Relaxed structures: Lu on BeTe(110)

The contact is strained to fit the semiconductor's face, in one or more orientations, and the learned potential PET-MAD chose the terminations. DFT then relaxed each cell, with the semiconductor's middle held.

A periodic cell with two interfaces (Be56Lu54Te65), relaxed in r2SCAN:
175
Lattice="0 5.6602 0 -20.0118 0 0 5.9179 0.0685 38.2139" pbc="T T T"
Be -18.011 2.83 0
Be -14.008 2.83 0
Be -10.006 2.83 0
Be -6.003 2.83 0
Be -2.001 2.83 0
Te -16.009 4.245 0
Te -12.007 4.245 0
Te -8.005 4.245 0
Te -4.002 4.245 0
Te 0 4.245 0
Te -18.011 1.415 2.001
Te -14.008 1.415 2.001
Te -10.006 1.415 2.001
Te -6.003 1.415 2.001
Te -2.001 1.415 2.001
Be -16.009 5.66 2.001
Be -12.007 5.66 2.001
Be -8.005 5.66 2.001
Be -4.002 5.66 2.001
Be 0 5.66 2.001
Be -18.011 2.83 4.002
Be -14.008 2.83 4.002
Be -10.006 2.83 4.002
Be -6.003 2.83 4.002
Be -2.001 2.83 4.002
Te -16.009 4.245 4.002
Te -12.007 4.245 4.002
Te -8.005 4.245 4.002
Te -4.002 4.245 4.002
Te 0 4.245 4.002
Te -18.011 1.415 6.003
Te -14.008 1.415 6.003
Te -10.006 1.415 6.003
Te -6.003 1.415 6.003
Te -2.001 1.415 6.003
Be -16.009 5.66 6.003
Be -12.007 5.66 6.003
Be -8.005 5.66 6.003
Be -4.002 5.66 6.003
Be 0 5.66 6.003
Be -5.971 2.864 7.95
Be -2.037 2.868 7.941
Te -12.006 4.244 7.946
Be -18.027 2.761 8.048
Be -14.016 2.851 8.007
Be -10.008 2.87 7.988
Te -16.026 4.229 7.989
Te -0.027 4.215 7.998
Te -7.988 4.273 7.959
Te -4.008 4.271 8.005
Be -8.063 0.153 9.832
Be -11.962 0.035 9.855
Be -15.968 0.069 9.894
Te -13.935 1.449 10.028
Te -10.023 1.518 10.021
Te -17.969 1.436 10.097
Te -6.028 1.6 10.139
Te -1.935 1.785 10.26
Lu -4.949 4.552 10.914
Lu -0.096 4.953 10.893
Be -2.453 3.626 11.716
Be -2.541 5.665 11.726
Te -7.983 4.449 11.811
Te -11.865 4.389 11.887
Te -15.884 4.377 11.968
Lu -15.372 1.571 12.821
Lu -11.742 1.584 12.836
Lu -8.058 1.644 12.819
Lu -4.411 1.784 12.935
Lu -1.125 1.874 13.271
Te 1.832 1.5 13.823
Lu -9.924 4.537 14.221
Lu -2.961 4.661 14.159
Lu -13.663 4.479 14.268
Lu -6.322 4.577 14.303
Lu -17.212 4.36 14.6
Te -0.115 4.313 15.136
Lu -13.337 1.64 15.942
Lu -9.943 1.699 15.901
Lu -6.596 1.718 15.984
Lu -3.306 1.664 16.258
Lu -16.546 1.538 16.47
Lu 0.218 1.496 16.467
Lu -11.65 4.511 17.147
Lu -8.287 4.578 17.223
Lu -4.993 4.428 17.335
Lu -14.989 4.402 17.359
Lu -1.772 4.447 17.625
Lu 1.724 4.333 17.769
Lu -4.972 1.511 19.181
Lu -14.848 1.588 19.345
Lu -1.543 1.599 19.252
Lu -11.563 1.7 19.255
Lu -8.281 1.781 19.276
Lu 1.78 1.515 19.514
Lu -3.452 4.163 20.505
Lu -9.953 4.575 20.537
Lu -16.538 4.393 20.598
Lu -0.051 4.393 20.594
Lu -13.21 4.482 20.563
Lu -6.71 4.612 20.578
Lu -2.955 1.267 21.996
Lu -13.219 1.669 22.319
Lu -9.869 1.746 22.279
Lu -6.464 1.809 22.34
Lu 3.475 1.59 22.525
Lu 0.142 1.51 22.703
Lu -1.612 4.183 23.499
Lu 1.637 4.351 23.497
Lu -15.061 4.461 23.658
Lu -4.773 4.867 23.731
Lu -11.696 4.546 23.761
Lu -8.209 4.613 23.778
Be -4.264 2.235 23.95
Lu -2.003 1.472 25.475
Lu -13.954 1.588 25.498
Lu -10.119 1.652 25.523
Lu 1.908 1.465 25.591
Lu -6.291 1.739 25.654
Te 2.848 4.252 26.208
Te -2.821 4.315 26.261
Te -13.656 4.39 26.295
Te -9.986 4.455 26.293
Te -6.341 4.537 26.294
Lu 0.023 4.288 26.81
Te -0.129 1.494 28.087
Be -2.317 0.068 28.217
Te -12.018 1.533 28.178
Te -4.212 1.528 28.169
Te 4.091 1.484 28.154
Te -8.142 1.576 28.223
Be 2.273 5.632 28.155
Be -10.067 0.069 28.33
Be -6.212 0.097 28.349
Be -13.93 5.687 28.3
Be -12.067 2.9 30.217
Be -8.11 2.929 30.245
Be -4.121 2.893 30.194
Be -0.09 2.882 30.209
Be 3.967 2.871 30.179
Te -2.09 4.305 30.185
Te 1.931 4.286 30.156
Te -14.064 4.292 30.252
Te -10.093 4.315 30.267
Te -6.107 4.308 30.258
Be -14.094 0.068 32.21
Be -10.091 0.068 32.21
Be -6.089 0.068 32.21
Be -2.087 0.068 32.21
Be 1.916 0.068 32.21
Te -12.093 1.483 32.21
Te -8.09 1.483 32.21
Te -4.088 1.483 32.21
Te -0.086 1.483 32.21
Te 3.917 1.483 32.21
Be -12.093 2.899 34.212
Be -8.09 2.899 34.212
Be -4.088 2.899 34.212
Be -0.086 2.899 34.212
Be 3.917 2.899 34.212
Te -14.094 4.314 34.212
Te -10.091 4.314 34.212
Te -6.089 4.314 34.212
Te -2.087 4.314 34.212
Te 1.916 4.314 34.212
Be -14.094 0.068 36.213
Be -10.091 0.068 36.213
Be -6.089 0.068 36.213
Be -2.087 0.068 36.213
Be 1.916 0.068 36.213
Te -12.093 1.483 36.213
Te -8.09 1.483 36.213
Te -4.088 1.483 36.213
Te -0.086 1.483 36.213
Te 3.917 1.483 36.213

A periodic cell with two interfaces (Be65Lu51Te73), relaxed in r2SCAN:
189
Lattice="4.0024 5.6602 0 -12.0071 11.3204 0 -4.1327 6.7566 41.1613" pbc="T T T"
Be -2.001 2.83 0
Be 2.001 2.83 0
Te -4.002 4.245 0
Te 0 4.245 0
Be -6.003 8.49 0
Be -2.001 8.49 0
Te -8.005 9.905 0
Te -4.002 9.905 0
Be -6.003 14.151 0
Te -8.005 15.566 0
Be -4.002 5.66 2.001
Be 0 5.66 2.001
Te -6.003 7.075 2.001
Te -2.001 7.075 2.001
Te 2.001 7.075 2.001
Be -8.005 11.32 2.001
Be -4.002 11.32 2.001
Te -10.006 12.735 2.001
Te -6.003 12.735 2.001
Be -8.005 16.981 2.001
Be -2.001 2.83 4.002
Te -4.002 4.245 4.002
Te 0 4.245 4.002
Be -6.003 8.49 4.002
Be -2.001 8.49 4.002
Te -8.005 9.905 4.002
Te -4.002 9.905 4.002
Be -10.006 14.151 4.002
Be -6.003 14.151 4.002
Te -8.005 15.566 4.002
Be -4.002 5.66 6.004
Be 0 5.66 6.004
Te -6.003 7.075 6.004
Te -2.001 7.075 6.004
Te 2.001 7.075 6.004
Be -8.005 11.32 6.004
Be -4.002 11.32 6.004
Te -10.006 12.735 6.004
Te -6.003 12.735 6.004
Be -8.005 16.981 6.004
Be -2.034 2.891 7.931
Te -8.011 15.483 7.944
Te 0.014 4.206 7.99
Be -5.955 8.47 8.03
Be -2.025 8.533 7.985
Te -7.976 9.873 8.017
Te -4.016 9.935 8.032
Te -0.012 9.919 7.965
Be -10.003 14.093 8.023
Be -5.992 14.099 8.068
Be -0.005 5.987 9.537
Be -7.932 11.649 9.609
Be -8.121 16.93 9.826
Be -3.955 5.678 9.923
Te 2.028 7.138 9.885
Te -1.998 7.139 9.992
Te -10.083 12.607 10.034
Te -5.973 7.062 10.069
Be -4.019 11.356 10.054
Te -5.986 12.867 10.191
Te -3.592 4.262 11.941
Te -8.687 15.672 11.868
Te -4.081 9.973 12.092
Lu 2.081 7.465 12.947
Lu -1.776 8.214 12.909
Lu -1.804 11.667 12.939
Lu -10.25 13.236 13.065
Lu -6.268 14.957 13.418
Te -0.293 5.67 13.543
Be -10.016 15.969 13.931
Te -3.598 13.779 13.983
Be -8.101 16.967 14.018
Te -7.737 12.143 14.122
Te -3.751 7.215 14.866
Lu -3.112 4.358 15.041
Lu -4.325 10.113 15.174
Be -1.715 9.912 15.378
Lu -11.976 14.718 15.571
Lu -8.733 14.559 15.944
Lu -0.961 7.413 16.116
Lu -10.38 11.319 16.145
Lu -9.811 17.694 16.139
Lu -2.306 12.396 16.327
Lu -5.713 13.197 16.265
Lu -7.4 10.051 16.489
Lu 1.37 8.85 18.247
Lu -1.878 9.938 18.321
Lu -3.378 6.714 18.491
Lu -4.943 11.079 18.527
Lu -11.365 13.402 18.48
Lu -12.012 16.757 18.613
Lu -8.111 12.475 18.651
Lu -5.564 14.881 19.036
Lu -8.694 15.943 18.963
Lu -6.487 7.95 19.18
Lu -0.856 7.904 20.836
Lu -9.682 18.35 21.036
Lu -3.948 9.141 21.191
Lu -7.189 10.377 21.151
Lu -10.354 11.685 21.234
Lu -2.212 4.685 21.305
Lu -1.32 11.413 21.323
Lu -10.989 14.931 21.41
Lu -7.714 13.894 21.537
Lu -4.593 12.578 21.718
Lu -8.612 16.394 23.536
Lu -2.865 7.089 23.591
Lu -6.179 8.255 23.645
Lu -11.844 17.155 23.602
Lu -5.446 15.337 23.66
Lu -0.325 9.388 23.921
Lu -6.953 11.684 24.108
Lu -9.369 19.555 24.215
Lu -3.534 10.554 24.27
Lu -10.135 13.27 24.283
Be -4.529 13.033 24.498
Te -1 11.834 25.555
Te -7.604 14.383 25.589
Be -12.162 18.66 25.775
Be -3.958 14.65 26.037
Te -5.677 9.792 26.187
Lu -10.281 16.69 26.541
Lu -2.084 5.562 26.62
Te -2.154 8.517 26.679
Lu -6.147 16.597 26.864
Lu -5.459 12.658 26.969
Te -10.315 19.648 27.09
Te -10.638 13.826 27.368
Lu -2.245 13.204 28.035
Be -4.752 14.754 28.154
Lu -7.827 14.05 28.694
Be -2.061 9.641 29.003
Te -7.877 11.167 28.995
Te -3.997 11.063 29.146
Te -8.406 16.846 29.071
Te -0.081 11.089 29.174
Te -12.253 16.729 29.183
Be -10.181 20.892 29.244
Be -10.36 15.278 29.31
Te -6.091 8.192 31.106
Te -2.132 8.231 31.093
Be -4.118 6.787 31.213
Be -8.066 12.343 31.206
Be -4.051 12.412 31.174
Te -10.133 13.795 31.21
Te -6.109 13.813 31.192
Be -12.193 18.125 31.194
Be -8.192 18.096 31.175
Te -10.174 19.501 31.207
Be -6.107 9.585 33.131
Be -2.127 9.598 33.143
Te -8.141 16.659 33.149
Te -8.143 10.958 33.17
Te -4.117 11.002 33.168
Te -0.121 11.01 33.18
Be -6.154 15.22 33.156
Be -10.141 15.263 33.182
Te -12.147 16.668 33.161
Be -10.15 20.927 33.188
Be -4.133 6.757 35.158
Te -2.132 8.172 35.158
Be -8.135 12.417 35.158
Be -4.133 12.417 35.158
Te -10.136 13.832 35.158
Te -6.134 13.832 35.158
Te -2.131 13.832 35.158
Be -12.137 18.077 35.158
Be -8.135 18.077 35.158
Te -10.136 19.492 35.158
Be -6.134 9.587 37.159
Be -2.131 9.587 37.159
Te -8.135 11.002 37.159
Te -4.133 11.002 37.159
Be -10.136 15.247 37.159
Be -6.134 15.247 37.159
Te -12.137 16.662 37.159
Te -8.135 16.662 37.159
Be -10.136 20.907 37.159
Te -12.137 22.322 37.159
Be -4.133 6.757 39.16
Be -8.135 12.417 39.16
Be -4.133 12.417 39.16
Te -10.136 13.832 39.16
Te -6.134 13.832 39.16
Te -2.131 13.832 39.16
Be -12.137 18.077 39.16
Be -8.135 18.077 39.16
Te -14.139 19.492 39.16
Te -10.136 19.492 39.16

A periodic cell with two interfaces (Be64Lu58Te72), relaxed in r2SCAN:
194
Lattice="4.0024 5.6602 0 -12.0071 11.3204 0 -2.9528 2.4194 42.7229" pbc="T T T"
Be -2.001 2.83 0
Be 2.001 2.83 0
Te -4.002 4.245 0
Te 0 4.245 0
Be -6.003 8.49 0
Be -2.001 8.49 0
Te -8.005 9.905 0
Te -4.002 9.905 0
Be -6.003 14.151 0
Te -8.005 15.566 0
Be -4.002 5.66 2.001
Be 0 5.66 2.001
Te -6.003 7.075 2.001
Te -2.001 7.075 2.001
Te 2.001 7.075 2.001
Be -12.007 11.32 2.001
Be -8.005 11.32 2.001
Be -4.002 11.32 2.001
Te -10.006 12.735 2.001
Te -6.003 12.735 2.001
Be -2.001 2.83 4.002
Te -4.002 4.245 4.002
Te 0 4.245 4.002
Be -6.003 8.49 4.002
Be -2.001 8.49 4.002
Te -8.005 9.905 4.002
Te -4.002 9.905 4.002
Be -10.006 14.15 4.002
Be -6.003 14.151 4.002
Te -8.005 15.566 4.002
Be -4.002 5.66 6.004
Be 0 5.66 6.004
Te -6.003 7.075 6.004
Te -2.001 7.075 6.004
Te 2.001 7.075 6.004
Be -12.007 11.32 6.004
Be -8.005 11.32 6.004
Be -4.002 11.32 6.004
Te -10.006 12.735 6.004
Te -6.003 12.735 6.004
Be -2.02 8.504 7.947
Te -4.011 4.203 7.965
Te 0.004 4.176 7.974
Be -6 8.468 8.046
Te -8.014 9.89 8.02
Te -4.008 9.897 7.952
Be -9.941 14.19 7.993
Be -6.033 14.196 7.954
Te -7.977 15.648 8.02
Be -2.032 2.785 8.055
Be 0.055 5.881 9.589
Be -4.05 5.602 9.903
Te -1.982 7.031 9.886
Be -8.101 11.407 9.913
Be -3.947 11.366 9.855
Te -6.021 12.721 9.952
Te -5.985 7.111 10.091
Be -11.911 11.423 10.09
Te -9.937 12.959 10.085
Te 2.02 7.059 10.15
Lu -7.537 14.816 11.567
Te -4.287 10.075 11.829
Te -4.151 4.41 12.049
Te -8.482 10.254 12.225
Lu -3.435 7.271 12.432
Lu 1.48 7.868 13.148
Te 0.08 3.512 13.158
Lu -6.234 12.216 13.153
Lu -9.901 12.628 13.573
Te -8.512 16.759 13.621
Lu -2.42 11.208 13.743
Lu -6.18 8.817 13.767
Be -9.631 9.039 14.076
Te -1.136 6.805 14.302
Be -7.832 14.378 14.362
Be -4.169 13.043 14.69
Lu 1.414 4.811 15.637
Lu -3.607 7.697 15.777
Lu -0.5 2.048 15.886
Lu -8.035 10.457 15.946
Te -5.214 4.794 16.279
Lu -6.135 13.34 16.27
Lu -11.279 10.556 16.649
Lu -4.834 10.536 16.688
Lu -1.865 4.899 16.805
Lu 0.203 7.757 16.859
Lu -9.298 13.341 16.912
Lu -6.697 7.566 16.955
Lu 0.391 3.566 18.777
Lu -2.393 9.059 18.799
Lu -9.521 17.591 18.784
Lu -4.168 6.194 18.88
Lu -9.032 9.113 19.026
Lu -7.038 11.822 18.989
Lu -2.799 3.471 19.946
Lu -0.853 6.376 19.901
Lu -5.613 9.01 19.882
Lu -10.31 11.999 19.889
Lu -8.307 14.764 19.903
Lu -3.775 11.886 19.961
Lu -1.409 10.395 21.628
Lu -3.354 7.585 21.843
Lu -12.545 13.429 21.776
Lu -7.936 10.404 21.945
Lu -6.068 13.238 21.976
Lu -10.515 16.268 21.975
Lu -11.174 10.55 22.844
Lu -6.769 7.589 22.921
Lu -1.809 4.959 23.012
Lu 0.194 7.966 22.971
Lu -9.326 13.344 22.988
Lu -4.575 10.356 23.145
Lu -4.781 5.731 24.476
Lu -9.025 8.839 24.884
Lu -2.259 8.368 24.997
Lu -12.098 13.152 25.04
Lu -7.21 11.855 25.068
Lu 0.848 5.865 25.316
Be -10.019 11.349 25.526
Lu -8.272 15.354 25.759
Lu -5.795 8.745 26.021
Lu -3.832 11.559 26.161
Lu -3.058 3.445 26.344
Te -3.657 6.671 26.981
Be -8.338 9.908 27.256
Be -6.594 11.031 27.444
Te -12.142 15.155 27.396
Lu -9.272 12.218 28.037
Lu -13.135 12.346 28.229
Lu -5.958 13.6 28.154
Lu -1.053 6.571 28.448
Te -1.055 9.478 28.532
Te -4.757 10.024 28.667
Te -8.491 15.121 28.687
Lu -7.469 9.754 29.879
Lu -10.972 15.225 30.27
Be -4.953 5.229 30.576
Te 1.03 6.841 30.636
Te -11.038 12.333 30.555
Te -3.031 6.705 30.744
Te -6.886 6.831 30.71
Te -6.883 12.486 30.793
Be -1.127 5.333 30.889
Be -4.859 11.145 30.891
Be -2.955 8.089 32.729
Be 1.021 8.13 32.716
Te -8.944 9.525 32.675
Te -4.938 9.547 32.75
Te -0.979 9.523 32.661
Te -8.999 15.151 32.687
Te -0.929 3.829 32.78
Be -6.962 8.104 32.799
Be -10.907 13.634 32.753
Be -6.965 13.807 32.809
Be -4.953 5.244 34.702
Te -6.939 6.666 34.747
Te -2.954 6.668 34.724
Be -8.933 10.9 34.696
Be -4.955 10.944 34.749
Te -10.975 12.267 34.726
Te -6.956 12.336 34.746
Be -9 16.533 34.691
Te -10.957 18.009 34.705
Be -0.936 5.288 34.758
Be -6.955 8.08 36.719
Be -2.953 8.08 36.719
Be 1.05 8.08 36.719
Te -8.956 9.495 36.719
Te -4.954 9.495 36.719
Te -0.952 9.495 36.719
Be -10.957 13.74 36.719
Be -6.955 13.74 36.719
Te -12.959 15.155 36.719
Te -8.956 15.155 36.719
Be -4.954 5.25 38.721
Be -0.952 5.25 38.721
Te -6.955 6.665 38.721
Te -2.953 6.665 38.721
Be -8.956 10.91 38.721
Be -4.954 10.91 38.721
Te -10.957 12.325 38.721
Te -6.955 12.325 38.721
Be -8.956 16.57 38.721
Te -10.957 17.985 38.721
Be -6.955 8.08 40.722
Be -2.953 8.08 40.722
Be 1.05 8.08 40.722
Te -8.956 9.495 40.722
Te -4.954 9.495 40.722
Te -0.952 9.495 40.722
Be -10.957 13.74 40.722
Be -6.955 13.74 40.722
Te -12.959 15.155 40.722
Te -8.956 15.155 40.722
